Relaxed crystal structures

Ba2FeH6 (Fm-3m), relaxed in r2SCAN:
{"group": "Fm-3m", "cell": {"a": 7.849}, "sites": [["Ba", "8c", 0.25, 0.25, 0.25], ["Fe", "4a", 0, 0, 0], ["H", "24e", 0.2077, 0, 0]]}

Ba2RuH6 (Fm-3m), relaxed in r2SCAN:
{"group": "Fm-3m", "cell": {"a": 8.032}, "sites": [["Ba", "8c", 0.25, 0.25, 0.25], ["Ru", "4a", 0, 0, 0], ["H", "24e", 0.2151, 0, 0]]}

La2CrH6 (Fm-3m), relaxed in r2SCAN:
{"group": "Fm-3m", "cell": {"a": 7.413}, "sites": [["La", "8c", 0.25, 0.25, 0.25], ["Cr", "4a", 0, 0, 0], ["H", "24e", 0.2359, 0, 0]]}
